Relaxed structures: amorphous SiO2/HfO2 with an oxide layer of 75% Sm and 25% Bi

Each slab has the added oxide between SiO2 below and HfO2 above. Learned potentials melted, quenched and relaxed it. DFT then relaxed only its middle, for up to 12 steps.

A slab (Bi2Hf24O108Si24Sm6), relaxed in r2SCAN:
164
Lattice="10.5 0 0 0 10.5 0 0 0 30" pbc="T T F"
O 0.076 7.246 5.4
O 2.615 6.814 5.576
O 7.717 6.801 5.93
O 3.907 4.44 5.981
O 1.752 9.341 6.042
O 5.443 2.107 6.067
O 6.523 4.466 6.118
O 3.986 0.092 6.226
O 5.176 6.732 6.219
Si 1.427 7.761 6.152
Si 9.23 7.217 6.329
Si 3.738 6.014 6.409
O 6.92 10.473 6.412
Si 5.208 3.607 6.544
O 9.103 8.836 6.515
Si 5.449 0.635 6.746
Si 6.545 5.991 6.685
Si 2.524 10.424 6.974
O 1.488 1.186 7.2
Si 8.323 10.082 7.183
O 9.348 0.839 7.385
O 10.342 3.313 7.414
O 9.539 5.99 7.374
O 1.266 7.563 7.769
Si 0.108 1.765 7.894
O 3.376 6.123 7.994
O 5.057 3.62 8.16
Si 10.142 4.735 8.194
O 6.45 5.825 8.336
O 5.37 0.556 8.366
O 2.964 9.984 8.493
O 7.96 9.428 8.61
O 1.083 5.178 8.805
Si 2.001 6.512 8.765
Si 5.653 4.68 9.223
Si 4.172 0.146 9.371
O 9.117 4.397 9.351
O 0.371 1.535 9.474
O 2.331 7.366 10.109
O 3.858 1.495 10.222
O 6.714 3.906 10.166
Si 8.238 9.245 10.182
O 4.541 5.275 10.259
O 4.205 9.409 10.489
O 9.616 9.983 10.524
Si 0.416 0.397 10.636
Si 8.236 4.096 10.636
O 8.348 7.716 10.697
O 1.665 9.924 10.715
Si 2.745 8.724 10.937
O 7.055 9.982 10.999
O 8.749 2.748 11.32
Si 4.325 1.905 11.727
O 8.43 5.286 11.666
Si 4.186 5.055 11.847
O 5.932 1.663 11.85
O 0.322 1.26 12.028
O 4.093 3.447 12.038
Si 8.725 6.824 12.029
Si 6.862 0.431 12.272
O 2.832 5.58 12.486
O 2.767 8.417 12.523
Si 9.425 1.995 12.556
O 10.206 7.036 12.56
O 5.482 5.616 12.659
O 8.331 0.821 12.891
O 3.506 1.117 12.862
O 7.635 7.11 13.211
O 6.181 10.218 13.534
Sm 1.523 6.824 13.736
O 9.939 2.796 13.799
Si 6.205 6.544 13.756
Sm 1.64 2.183 14.073
Sm 3.953 9.688 14.091
O 5.43 7.872 14.24
O 1.727 0.054 14.664
Bi 7.746 9.631 14.998
Bi 5.251 2.687 15.172
O 6.254 5.803 15.207
O 3.2 3.433 15.316
O 0.729 8.247 15.485
O 3.405 7.729 15.596
O 4.498 0.764 15.683
O 7.49 1.034 15.798
Si 0.844 9.827 15.799
O 9.905 0.052 15.972
O 1.133 5.699 16.01
O 0.613 2.7 16.194
Hf 5.266 7.21 16.339
O 6.369 8.874 16.633
Hf 9.176 1.842 16.836
O 8.327 3.686 16.834
Hf 2.057 3.89 16.948
Hf 1.998 7.372 17.04
O 1.707 9.824 17.205
O 5.685 2.882 17.26
Sm 5.728 0.451 17.541
Sm 9.777 5.439 17.597
O 2.83 5.625 17.795
O 5.407 5.828 17.806
O 7.782 6.146 18.077
O 2.958 2.481 18.158
Hf 6.903 4.272 18.207
O 7.797 1.191 18.326
O 0.377 7.436 18.257
O 3.82 7.961 18.284
O 0.048 1.601 18.513
Hf 1.878 0.725 18.688
O 0.814 4.209 18.679
O 3.926 0.362 19.12
O 8.673 3.987 19.389
Hf 4.029 5.948 19.382
O 6.103 9.541 19.601
O 4.945 4.168 19.685
Sm 7.442 7.625 19.7
O 9.019 9.394 19.787
Hf 4.062 2.409 19.979
Hf 10.341 3.076 19.991
Hf 0.218 8.305 20.043
Hf 3.942 8.934 20.043
O 1.89 9.601 19.961
Hf 7.63 0.406 20.106
O 2.484 7.015 20.437
O 5.356 7.093 20.45
O 5.83 1.591 20.498
O 2.095 1.913 20.501
O 9.399 6.867 20.548
O 9.169 1.563 20.649
O 0.442 8.277 22.147
O 3.925 8.278 22.148
O 7.436 8.271 22.145
O 0.439 3.03 22.166
O 3.93 3.03 22.166
O 7.436 3.025 22.164
O 0.44 0.502 22.349
O 3.936 0.502 22.349
O 7.438 0.498 22.343
O 7.437 5.743 22.35
O 0.438 5.748 22.359
O 3.938 5.749 22.359
Hf 2.188 1.621 22.646
Hf 5.688 1.615 22.641
Hf 9.189 1.615 22.642
Hf 2.187 6.865 22.638
Hf 5.688 6.859 22.633
Hf 9.188 6.859 22.633
Hf 7.437 4.276 23.749
Hf 0.439 9.525 23.734
Hf 3.936 9.527 23.734
Hf 7.438 9.524 23.729
Hf 0.437 4.278 23.753
Hf 3.937 4.279 23.753
O 2.187 2.983 24.129
O 5.688 2.98 24.119
O 9.187 2.978 24.121
O 2.186 8.232 24.112
O 5.686 8.231 24.099
O 9.189 8.228 24.101
O 2.188 0.175 24.166
O 5.69 0.171 24.161
O 9.186 0.168 24.159
O 2.187 5.427 24.172
O 5.691 5.425 24.172
O 9.184 5.423 24.171

A slab (Bi2Hf24O108Si24Sm6), relaxed in r2SCAN:
164
Lattice="10.5 0 0 0 10.5 0 0 0 30" pbc="T T F"
O 1.272 0.677 5.548
O 3.287 2.171 5.515
O 3.533 9.895 5.459
O 3.229 7.18 5.808
O 9.991 2.781 5.902
O 2.45 4.68 6.026
Si 2.821 0.724 6.062
O 5.011 3.895 6.202
O 9.232 0.253 6.251
Si 0.002 1.269 6.309
O 7.404 2.807 6.358
Si 3.462 3.5 6.422
Si 3.416 8.642 6.489
Si 2.376 6.126 6.72
Si 8.826 3.444 6.83
O 8.62 5.064 6.928
O 0.836 6.633 6.882
Si 6.089 3.212 7.206
O 1.993 8.897 7.285
O 4.726 8.61 7.423
O 7.237 9.408 7.377
O 6.768 6.92 7.622
Si 8.752 9.887 7.551
O 3.221 0.674 7.668
O 9.786 8.64 7.723
Si 0.744 7.982 7.812
O 0.48 1.343 7.868
O 5.498 1.942 8.028
O 3.233 3.182 8.021
Si 7.53 5.58 8.044
Si 6.188 8.374 8.04
O 3.021 6.167 8.235
O 6.457 4.384 8.257
O 9.069 2.975 8.372
Si 3.953 1.817 8.57
O 8.807 0.345 8.87
Si 9.789 1.639 8.929
O 1.196 7.654 9.346
O 8.311 5.818 9.42
O 6.051 8.516 9.634
Si 2.49 6.705 9.662
O 3.857 1.912 10.157
O 3.748 7.397 10.4
O 10.218 1.678 10.504
O 4.053 9.984 10.543
O 1.946 5.538 10.64
Si 4.793 8.592 10.652
Si 8.496 5.865 11.01
O 9.99 6.402 11.273
Si 3.949 0.867 11.415
O 7.509 7.03 11.555
O 8.239 4.515 11.81
Si 0.889 5.843 11.827
O 7.976 1.816 11.886
Si 9.536 1.364 11.963
O 5.441 8.525 12.15
O 5.311 1.166 12.263
O 2.694 0.843 12.36
Bi 6.571 3.349 12.394
O 9.283 10.355 12.584
O 0.634 4.528 12.673
O 1.448 7.061 12.72
Si 6.601 7.555 12.752
O 0.011 2.019 13.12
Sm 6.938 0.282 13.515
O 5.917 6.293 13.496
O 7.44 8.493 13.744
Si 0.482 3.432 13.826
Bi 9.679 8.552 13.768
O 3.494 7.173 14.201
Si 1.921 7.52 14.208
O 7.18 2.593 14.278
O 1.566 9.094 14.336
Sm 2.143 0.833 14.47
O 1.923 3.168 14.49
O 4.298 4.596 14.547
Si 4.673 6.13 14.522
O 9.917 3.8 14.966
O 0.919 6.876 15.311
O 9.394 9.398 15.631
O 6.503 10.497 15.655
O 3.637 1.703 15.938
Hf 8.091 3.418 15.954
O 8.264 5.532 16.002
O 5.141 6.663 16.029
Hf 3.331 3.71 16.122
O 1.214 0.423 16.589
O 6.328 3.966 16.74
Sm 0.2 5.232 16.816
O 2.896 5.605 16.876
Hf 7.859 9.858 16.998
O 1.568 3.373 17.069
O 3.061 8.24 17.054
Sm 0.839 8.735 17.072
O 8.081 1.622 17.154
Hf 6.786 5.928 17.226
Si 3.836 6.883 17.181
Sm 5.563 1.446 17.267
O 7.55 7.877 17.433
O 9.102 3.885 17.733
Hf 1.971 1.625 17.88
O 4.188 3.186 17.996
O 10.215 6.929 18.197
O 4.833 6.647 18.445
O 6.487 10.263 18.447
O 3.574 0.533 18.556
O 9.291 9.559 18.592
O 0.15 1.661 18.948
Hf 8.627 2.579 19.095
O 7.259 5.932 19.224
Hf 8.62 7.57 19.224
O 1.502 9.29 19.296
O 6.564 2.387 19.505
O 2.504 3.167 19.833
Hf 4.572 3.05 19.968
Hf 3.131 10.044 20.208
Hf 5.55 6.76 20.345
Hf 10.421 10.062 20.282
O 9.652 3.789 20.367
O 6.923 8.216 20.417
Sm 6.727 0.012 20.609
Hf 0.839 2.697 20.605
O 8.992 1.033 20.821
O 4.635 4.842 20.791
O 4.159 8.31 20.795
O 1.589 0.792 20.882
O 4.416 1.117 20.905
O 9.576 8.337 20.885
O 0.259 2.928 22.546
O 5.506 2.933 22.53
O 0.258 6.43 22.547
O 5.507 6.435 22.526
O 0.257 9.926 22.544
O 5.505 9.936 22.529
O 2.981 2.933 22.728
O 8.232 2.936 22.735
O 2.978 6.433 22.723
O 8.235 6.438 22.735
O 2.978 9.93 22.725
O 8.231 9.939 22.736
Hf 4.098 1.182 23.011
Hf 9.349 1.186 23.03
Hf 4.097 4.685 23.01
Hf 9.349 4.686 23.031
Hf 4.097 8.183 23.008
Hf 9.349 8.188 23.029
Hf 1.518 2.929 24.125
Hf 6.759 2.937 24.118
Hf 1.517 6.431 24.125
Hf 6.759 6.437 24.115
Hf 1.516 9.928 24.123
Hf 6.757 9.938 24.118
O 0.226 1.18 24.499
O 2.668 1.179 24.543
O 5.467 1.189 24.486
O 0.221 4.678 24.503
O 2.664 4.684 24.543
O 5.466 4.69 24.485
O 7.906 4.688 24.547
O 0.222 8.186 24.502
O 2.665 8.178 24.543
O 5.466 8.187 24.482
O 7.906 8.189 24.549
O 7.909 1.189 24.553

A slab (Bi2Hf24O108Si24Sm6), relaxed in r2SCAN:
164
Lattice="10.5 0 0 0 10.5 0 0 0 29" pbc="T T F"
O 6.418 1.572 5.059
O 6.151 4.342 5.085
O 4.098 6.416 5.061
O 1.29 6.825 5.105
O 8.534 3.008 5.232
O 9.166 7.465 5.205
O 7.341 9.453 5.366
O 0.769 2.7 5.631
Si 6.956 3.012 5.629
O 6.619 6.899 5.637
O 4.811 10.078 5.625
O 10.021 4.987 5.694
Si 5.498 5.743 5.693
Si 6.309 0.128 5.819
Si 10.364 6.546 5.835
Si 2.75 7.057 5.8
Si 7.791 7.989 5.919
Si 9.867 3.431 6.04
O 2.774 8.665 6.03
O 2.642 0.963 6.089
Si 3.431 10.082 6.453
Si 2.055 2.389 6.587
O 3.116 3.634 6.608
O 5.06 5.32 7.199
O 2.64 6.227 7.193
O 6.863 2.955 7.262
O 6.517 0.387 7.404
O 10.346 6.828 7.446
O 8.091 8.083 7.527
O 9.66 3.035 7.615
Si 3.524 4.917 7.552
O 1.585 2.335 8.146
O 3.594 10.123 8.06
Si 6.589 1.735 8.289
Si 9.029 7.041 8.366
O 8.13 5.674 8.54
Si 0.277 3.043 8.816
O 3.355 4.648 9.12
O 5.199 1.435 9.188
O 7.801 1.701 9.285
O 0.743 4.506 9.374
Si 4.43 10.498 9.387
O 9.414 7.943 9.613
O 6.191 6.724 9.841
Si 7.369 5.616 10.023
O 5.295 9.245 9.963
O 10.231 2.173 10.053
Si 2.14 4.818 10.209
O 0.904 9.483 10.208
Si 8.818 1.525 10.499
O 6.871 4.157 10.466
O 3.293 0.238 10.589
Si 9.88 9.097 10.607
O 9.006 10.437 10.673
Si 5.708 7.914 10.822
O 2.184 6.315 10.851
O 8.348 6.144 11.237
O 2.347 3.735 11.35
Si 2.028 9.894 11.272
O 4.524 7.288 11.72
O 8.197 2.272 11.779
O 6.959 8.267 11.82
Si 6.919 3.305 11.907
O 9.656 8.386 12.049
O 5.554 2.514 12.098
Si 2.938 7.046 12.114
O 2.462 8.625 12.122
O 1.457 0.556 12.241
Sm 3.449 2.16 12.195
Si 8.332 7.436 12.238
O 7.156 4.336 13.123
O 2.746 6.346 13.524
O 8.339 7.109 13.803
Si 1.122 0.752 13.87
O 10.279 1.594 14.11
O 2.365 1.804 14.179
Bi 5.905 7.027 14.603
O 1.135 9.826 14.593
Bi 8.46 4.767 14.682
O 4.119 0.29 15.609
Sm 2.458 5.524 15.707
Sm 9.351 8.628 15.738
O 8.145 3.007 15.818
O 3.916 3.747 15.833
O 6.729 5.391 15.765
O 4.135 7.224 15.934
O 7.022 8.119 15.926
Hf 9.874 2.08 16.013
Hf 3.209 1.889 16.128
Sm 2.775 9.084 16.066
O 0.643 3.736 16.313
O 0.728 7.354 16.259
O 9.615 0.186 16.52
O 1.524 1.193 16.916
Sm 5.921 3.72 17.306
Sm 5.702 7.507 17.874
O 7.025 1.816 18.02
O 4.302 1.928 17.972
O 1.882 5.596 18.015
O 4.698 5.454 18.141
O 9.654 8.803 18.131
O 1.675 9.055 18.086
O 4.296 9.307 18.077
O 9.881 2.194 18.198
O 9.705 5.64 18.155
O 7.005 9.362 18.193
Hf 0.352 0.152 18.315
Hf 0.439 4.024 18.34
Hf 0.587 7.262 18.416
Hf 5.816 0.353 18.608
O 7.348 4.014 19.237
O 1.996 3.594 19.479
O 7.314 7.179 19.49
O 1.968 0.491 19.637
Hf 8.299 2.142 19.613
Hf 3.385 5.557 19.609
Hf 8.304 9.038 19.69
Hf 3.094 9.08 19.695
Hf 3.263 2.099 19.764
Hf 8.445 5.59 19.769
O 2.029 7.303 19.843
O 9.703 0.266 20.01
O 7.191 0.424 20.124
O 4.489 7.381 20.083
O 4.495 0.336 20.197
O 4.438 3.791 20.22
O 9.769 3.854 20.158
O 9.805 7.326 20.186
O 3.341 2.083 21.81
O 8.591 2.083 21.812
O 3.341 5.585 21.81
O 8.591 5.584 21.812
O 3.341 9.083 21.809
O 8.591 9.081 21.811
O 0.618 2.08 22.012
O 5.87 2.082 22.008
O 0.619 5.58 22.01
O 5.87 5.581 22.007
O 0.619 9.08 22.009
O 5.869 9.082 22.006
Hf 4.758 0.333 22.294
Hf 10.008 0.328 22.297
Hf 4.758 3.833 22.293
Hf 10.007 3.829 22.298
Hf 4.757 7.332 22.292
Hf 10.006 7.329 22.297
Hf 2.094 2.079 23.397
Hf 7.343 2.081 23.397
Hf 2.094 5.579 23.397
Hf 7.344 5.581 23.397
Hf 2.095 9.078 23.396
Hf 7.342 9.081 23.396
O 0.949 0.329 23.822
O 3.391 0.331 23.766
O 6.198 0.332 23.819
O 8.64 0.33 23.77
O 0.949 3.83 23.825
O 3.389 3.832 23.765
O 6.198 3.833 23.82
O 8.639 3.833 23.771
O 0.95 7.329 23.822
O 3.391 7.332 23.768
O 6.199 7.332 23.819
O 8.64 7.332 23.771

A slab (Bi2Hf24O108Si24Sm6), relaxed in r2SCAN:
164
Lattice="10.5 0 0 0 10.5 0 0 0 29" pbc="T T F"
O 2.559 4.74 5.028
O 4.433 6.752 5.042
O 5.259 4.156 5.098
O 10.474 4.151 5.365
Si 4.066 5.213 5.476
O 2.59 8.597 5.474
O 5.133 9.379 5.537
O 5.955 1.586 5.582
O 7.864 3.404 5.775
O 10.284 9.016 5.753
Si 4.122 8.143 5.881
Si 6.244 3.152 5.962
Si 1.242 4.993 5.979
O 0.971 6.608 6.011
O 7.634 10.082 6.039
Si 6.064 0.06 6.196
Si 1.165 8.214 6.182
Si 9.262 3.897 6.44
Si 8.955 9.348 6.678
O 3.843 5.244 7.075
O 9.126 5.378 7.082
O 8.441 7.936 7.252
O 5.896 3.523 7.508
O 1.379 4.453 7.531
O 4.256 7.725 7.479
O 5.434 0.229 7.696
O 9.848 2.943 7.654
O 1.408 8.662 7.715
O 6.817 6.023 7.855
Si 8.358 6.497 7.932
O 9.446 10.3 7.892
Si 3.867 6.323 8.268
Si 0.545 3.571 8.629
Si 6.134 4.733 8.569
Si 5.795 0.816 9.118
O 7.377 1.089 9.111
O 2.62 6.76 9.154
Si 8.772 0.292 9.325
O 1.431 2.391 9.313
O 4.88 5.529 9.314
Si 1.774 8.453 9.319
O 4.862 2.13 9.378
O 8.823 6.532 9.448
O 0.186 4.712 9.749
O 1.175 10.084 9.734
O 9.755 1.392 9.92
O 6.914 4.077 9.877
O 0.584 7.592 10.09
Si 0.836 1.072 10.168
Si 10.226 6.24 10.182
O 3.157 8.861 10.201
O 5.427 10.181 10.213
O 8.522 9.696 10.534
Si 4.251 2.372 10.868
Si 3.997 9.993 10.955
O 3.412 1.007 11.127
O 3.492 3.709 11.291
Si 6.815 3.594 11.447
O 0.984 1.419 11.75
O 5.689 2.367 11.743
O 9.905 6.003 11.727
Sm 4.241 5.823 11.91
O 8.233 3.028 12.023
Bi 0.729 3.391 12.242
Si 8.38 9.66 12.167
O 6.129 4.736 12.361
O 4.218 9.526 12.476
O 6.859 9.37 12.632
O 9.343 8.498 12.789
O 8.807 0.559 12.864
Si 9.831 6.926 13.053
O 5.281 7.34 13.287
Si 5.475 8.935 13.31
Si 8.476 2.073 13.388
O 0.845 7.108 13.623
O 2.142 3.133 13.747
O 9.957 2.595 14.017
O 3.975 5.228 14.05
O 8.818 6.15 13.997
Sm 5.081 3.329 14.167
O 7.199 2.216 14.305
O 5.166 9.361 14.833
O 1.674 0.242 15.062
Sm 0.764 8.645 15.142
Hf 1.548 2.196 15.229
Sm 4.504 6.879 15.434
O 3.493 2.225 15.851
Sm 7.943 5.754 15.893
O 6.166 4.145 15.987
Sm 3.763 10.416 16.155
O 9.709 7.546 16.301
O 2.688 8.195 16.301
O 6.447 7.333 16.417
O 1.295 3.292 17.003
Hf 6.298 3.027 17.641
O 8.249 3.988 17.619
O 1.9 0.825 17.785
O 4.777 1.365 17.924
Bi 9.732 2.459 17.892
O 4.482 3.95 17.914
O 7.699 1.431 17.969
Hf 2.98 2.603 18.047
O 4.57 9.146 17.961
O 1.164 6.463 18.092
O 4.458 6.627 18.088
O 8.059 6.47 18.184
Hf 9.807 7.674 18.215
Hf 6.341 7.832 18.347
Hf 2.773 7.888 18.399
O 0.802 8.989 18.49
O 8.34 9.042 18.467
O 6.4 4.061 19.439
Hf 1.337 0.111 19.53
O 9.969 3.947 19.494
O 2.664 4.037 19.537
Hf 4.539 5.197 19.519
Hf 4.657 0.061 19.554
Hf 7.866 0.171 19.559
Hf 8.137 5.085 19.576
Hf 1.095 5.243 19.638
O 9.873 0.988 19.842
O 2.92 9.339 19.842
O 6.278 9.352 19.773
O 2.93 1.446 20.004
O 6.278 6.541 20.009
O 6.27 1.333 20.139
O 9.837 6.526 20.058
O 2.834 6.557 20.073
O 1.092 0.156 21.7
O 4.59 0.157 21.7
O 8.094 0.157 21.701
O 1.09 5.408 21.699
O 4.592 5.408 21.699
O 8.093 5.407 21.698
O 1.092 2.682 21.892
O 4.592 2.683 21.895
O 8.089 2.683 21.892
O 1.091 7.934 21.891
O 4.591 7.934 21.894
O 8.091 7.933 21.892
Hf 2.841 1.567 22.183
Hf 6.34 1.568 22.184
Hf 9.84 1.568 22.182
Hf 2.841 6.819 22.181
Hf 6.341 6.819 22.182
Hf 9.84 6.818 22.181
Hf 1.092 4.154 23.282
Hf 4.592 4.154 23.282
Hf 8.091 4.155 23.282
Hf 1.091 9.404 23.283
Hf 4.592 9.404 23.284
Hf 8.092 9.404 23.284
O 2.841 0.198 23.659
O 6.341 0.197 23.657
O 9.842 0.198 23.658
O 2.841 3.007 23.708
O 6.341 3.006 23.71
O 9.84 3.007 23.705
O 2.84 5.448 23.655
O 6.343 5.447 23.655
O 9.84 5.448 23.655
O 2.84 8.256 23.707
O 6.342 8.256 23.709
O 9.842 8.256 23.707

A slab (Bi2Hf24O108Si24Sm6), relaxed in r2SCAN:
164
Lattice="10.5 0 0 0 10.5 0 0 0 29" pbc="T T F"
O 8.712 0.802 5.031
O 0.924 1.578 5.146
O 3.571 0.845 5.198
O 3.072 6.178 5.187
O 9.361 3.34 5.273
O 2.744 3.464 5.287
O 6.132 10.405 5.429
O 8.337 8.736 5.473
Si 9.87 1.815 5.611
O 0.664 5.128 5.595
Si 2.43 1.911 5.715
O 8.807 6.131 5.683
O 4.128 8.732 5.657
Si 2.249 4.91 5.835
Si 7.721 10.218 5.775
Si 9.651 4.77 6.017
Si 4.583 10.281 5.956
Si 3.612 7.319 6.243
Si 8.448 7.494 6.513
O 4.711 6.505 7.122
O 9.931 1.533 7.215
O 7.008 7.413 7.207
O 2.51 1.845 7.342
O 2.352 7.602 7.253
O 7.852 10.403 7.387
O 2.392 4.998 7.46
O 4.439 0.126 7.559
O 9.295 4.494 7.59
O 9.434 7.773 7.791
O 7.606 2.42 7.883
O 6.715 4.896 7.971
Si 6.062 6.389 7.982
Si 8.604 1.15 8.068
Si 7.96 3.932 8.342
Si 2.115 6.365 8.292
Si 3.667 1.329 8.361
O 4.771 2.489 8.737
O 0.71 6.498 9.039
Si 9.989 7.51 9.255
O 3.128 6.457 9.54
O 5.7 6.781 9.53
O 3.018 0.478 9.57
O 9.007 0.767 9.574
O 8.369 3.998 9.895
O 10.373 8.946 9.932
O 8.944 6.666 10.153
Si 4.48 3.032 10.327
Si 4.445 6.199 10.437
O 4.742 4.593 10.495
Si 9.989 10.402 10.549
O 2.876 2.734 10.654
O 0.776 0.848 10.861
Si 2.379 1.175 10.883
Si 8.797 5.229 10.88
O 5.382 2.24 11.437
O 10.102 4.741 11.697
O 7.521 5.347 11.85
O 4.143 6.725 11.935
O 9.066 10.233 11.882
Bi 7.524 2.048 12.137
O 3.011 0.624 12.234
Sm 2.497 8.105 13.076
O 0.477 8.965 13.102
Si 0.11 5.015 13.255
O 1.411 5.921 13.253
O 6.518 0.877 13.415
Si 9.619 9.748 13.383
Hf 4.585 1.211 13.547
Si 7.616 5.094 13.458
O 7.757 3.489 13.715
O 9.148 5.694 13.876
O 3.893 3 13.952
Sm 4.209 5.242 13.982
O 9.904 0.725 14.14
O 0.174 3.557 14.054
O 6.353 5.764 14.105
O 3.795 9.839 14.18
O 8.498 9.172 14.379
Bi 1.318 1.675 14.531
O 3.163 7.158 14.919
O 4.853 0.936 15.746
Si 3.873 10.094 15.804
Sm 9.111 7.164 15.887
Hf 9.39 3.712 16.001
Hf 8.972 0.123 16.078
O 0.056 5.308 16.134
O 10.238 9.103 16.195
O 0.294 1.999 16.3
O 4.611 5.743 16.282
O 2.38 10.347 16.333
O 8 2.052 16.35
O 7.836 4.892 16.375
Si 3.761 7.158 16.451
O 4.513 8.699 16.483
O 7.182 7.429 17.023
O 7.242 10.181 16.973
Hf 6.319 1.604 17.434
Hf 6.357 5.586 17.51
O 2.543 7.121 17.535
O 9.852 0.323 18.049
O 9.84 3.584 18.039
Sm 1.093 9.1 18.024
O 5.642 3.541 18.099
O 10.069 7.229 18.102
O 5.05 0.143 18.245
Hf 6.151 8.839 18.156
Sm 0.942 5.362 18.266
O 5.053 7.094 18.289
Hf 0.718 1.979 18.418
O 2.242 3.291 18.488
O 2.009 0.607 18.999
O 7.463 1.521 19.161
O 7.579 5.75 19.164
O 7.703 8.898 19.453
Hf 3.936 3.768 19.649
Sm 8.331 3.67 19.727
Hf 8.959 7.171 19.728
O 2.616 8.744 19.717
Hf 3.743 0.019 19.794
Hf 8.837 0.094 19.777
O 2.619 5.444 19.782
Hf 3.704 7.093 19.776
O 4.559 1.923 20.238
O 10.114 1.859 20.178
O 10.079 5.476 20.206
O 5.084 8.896 20.198
O 10.153 8.971 20.204
O 5.065 5.323 20.258
O 3.747 0.16 21.87
O 8.999 0.154 21.868
O 3.748 3.647 21.861
O 9.002 3.665 21.86
O 3.753 7.136 21.866
O 9.005 7.165 21.859
O 6.276 3.656 22.048
O 6.278 7.153 22.05
O 1.026 0.156 22.075
O 6.271 0.157 22.064
O 1.024 3.658 22.062
O 1.032 7.159 22.059
Hf 5.157 5.403 22.344
Hf 10.412 5.411 22.346
Hf 5.164 8.902 22.348
Hf 5.155 1.908 22.35
Hf 10.413 1.908 22.353
Hf 10.412 8.906 22.357
Hf 7.744 0.158 23.449
Hf 2.496 3.654 23.449
Hf 7.741 3.66 23.441
Hf 7.746 7.156 23.441
Hf 2.497 0.154 23.458
Hf 2.496 7.15 23.451
O 3.786 1.907 23.826
O 9.032 1.914 23.815
O 3.786 5.394 23.821
O 9.033 5.415 23.811
O 3.788 8.898 23.815
O 9.036 8.907 23.824
O 1.345 1.909 23.883
O 6.593 1.913 23.873
O 1.343 5.409 23.878
O 6.591 5.407 23.87
O 1.347 8.9 23.888
O 6.597 8.904 23.872

A slab (Bi2Hf24O108Si24Sm6), relaxed in r2SCAN:
164
Lattice="10.5 0 0 0 10.5 0 0 0 30" pbc="T T F"
O 4.519 5.859 5.447
O 4.384 8.617 5.549
O 6.736 7.377 5.586
O 4.951 3.143 5.782
O 8.844 5.83 5.925
O 5.227 0.574 5.984
Si 5.155 7.275 5.97
O 8.979 3.137 6.124
O 2.621 10.382 6.236
O 0.638 4.596 6.381
Si 4.517 4.554 6.439
Si 8.043 7.101 6.521
Si 4.161 9.939 6.456
O 8.569 0.456 6.63
Si 9.541 4.578 6.64
O 9.036 8.365 6.583
O 1.422 2.11 6.691
Si 5.426 1.963 6.799
Si 8.461 1.982 7.146
O 3.075 4.313 7.132
Si 1.624 3.633 7.246
Si 1.598 0.597 7.272
O 6.899 2.22 7.365
Si 9.264 9.726 7.42
O 5.689 4.797 7.545
O 0.322 10.137 7.464
O 5.017 7.252 7.597
O 7.51 6.721 8.019
O 4.37 9.854 8.095
O 4.508 1.939 8.153
O 9.303 4.631 8.274
Si 6.006 6.187 8.318
O 9.339 2.092 8.527
O 2.257 0.732 8.75
O 1.1 3.578 8.799
Si 3.866 0.668 8.936
O 8.564 9.489 8.887
Si 10.008 3.449 9.159
O 5.693 6.205 9.887
Si 8.444 8.928 10.378
O 4.282 0.876 10.457
O 6.885 8.523 10.627
O 9.768 3.266 10.745
O 9.317 7.597 10.797
Si 6.182 7.131 11.125
O 8.951 10.089 11.34
O 6.555 1.39 11.848
Si 4.941 1.057 11.928
O 7.329 6.267 11.861
Si 8.878 6.679 12.061
O 4.976 7.507 12.098
Bi 0.122 0.491 12.167
O 9.772 5.355 12.165
Si 9.605 3.761 12.302
O 4.747 10.115 12.56
O 4.235 2.208 12.79
O 8.122 3.282 12.886
Si 7.511 1.76 13.096
Si 4.529 8.639 13.176
O 0.16 3.117 13.321
O 8.948 0.956 13.397
O 2.943 8.418 13.391
O 0.411 9.386 13.417
O 9.039 7.425 13.513
O 3.18 4.512 13.6
Si 4.076 3.28 14.037
Si 1.734 8.995 14.33
O 6.874 1.271 14.504
O 5.481 8.649 14.491
O 5.483 3.671 14.718
Sm 7.989 9.531 14.691
O 7.306 6.112 14.789
Si 8.848 6.495 14.919
Sm 1.484 4.503 14.964
O 2.222 10.379 15.004
O 9.791 5.221 15.089
O 3.3 2.555 15.319
O 1.396 7.798 15.348
Sm 9.23 2.639 15.411
O 9.052 7.698 16.036
O 9.172 0.387 16.108
Hf 6.279 5.051 16.102
O 0.793 2.678 16.318
O 4.677 6.371 16.397
Sm 5.734 1.955 16.547
O 7.514 3.441 16.453
Hf 2.312 1.166 16.55
Bi 4.773 8.73 16.617
O 6.854 9.259 16.587
O 4.14 0.401 16.948
O 1.718 5.29 17.078
O 0.939 10.19 17.326
Sm 0.753 7.718 17.409
Si 9.908 0.21 17.543
O 4.995 3.929 17.593
O 7.268 6.006 17.571
Hf 7.779 7.833 17.813
Hf 3.588 5.513 17.88
O 9.282 9.387 18.305
O 9.683 1.563 18.396
O 2.22 1.79 18.631
O 2.628 7.31 18.593
O 6.239 1.877 18.809
Sm 0.883 3.725 18.776
O 6.141 8.259 18.874
O 9.38 7.099 19.039
O 4.997 5.643 19.402
Hf 5.96 3.809 19.638
O 9.245 3.866 19.633
O 2.711 4.798 19.578
O 0.326 0.07 20.386
Hf 2.163 0.971 20.433
Hf 9.257 1.857 20.379
Hf 5.893 7.023 20.444
Hf 9.449 9.076 20.378
O 8.008 0.11 20.473
O 4.041 0.217 20.46
Hf 5.895 0.937 20.528
O 7.13 5.281 20.548
Hf 9.138 5.704 20.524
Hf 2.241 6.573 20.482
O 0.58 5.415 20.552
O 4.712 2.804 20.814
O 0.74 2.521 20.919
O 0.66 8 20.938
O 7.428 2.602 20.99
O 4.073 7.64 21.009
O 7.841 7.849 20.988
O 2.415 1.382 22.599
O 5.907 1.379 22.601
O 9.402 1.379 22.602
O 2.412 6.638 22.575
O 5.905 6.633 22.579
O 9.403 6.634 22.576
O 2.412 3.908 22.785
O 5.907 3.906 22.795
O 9.408 3.905 22.79
O 2.414 9.165 22.773
O 5.917 9.163 22.776
O 9.412 9.163 22.774
Hf 0.66 2.793 23.082
Hf 4.159 2.79 23.087
Hf 7.657 2.792 23.088
Hf 0.662 8.048 23.053
Hf 4.163 8.046 23.055
Hf 7.662 8.045 23.057
Hf 2.415 0.124 24.177
Hf 5.914 0.124 24.18
Hf 9.412 0.123 24.179
Hf 2.411 5.386 24.164
Hf 5.907 5.386 24.171
Hf 9.409 5.386 24.166
O 0.659 6.678 24.525
O 4.157 6.678 24.532
O 7.657 6.678 24.534
O 0.661 1.419 24.552
O 4.161 1.418 24.561
O 7.657 1.42 24.562
O 0.661 4.238 24.6
O 4.156 4.236 24.607
O 7.66 4.239 24.605
O 0.664 9.476 24.591
O 4.165 9.474 24.591
O 7.666 9.475 24.596
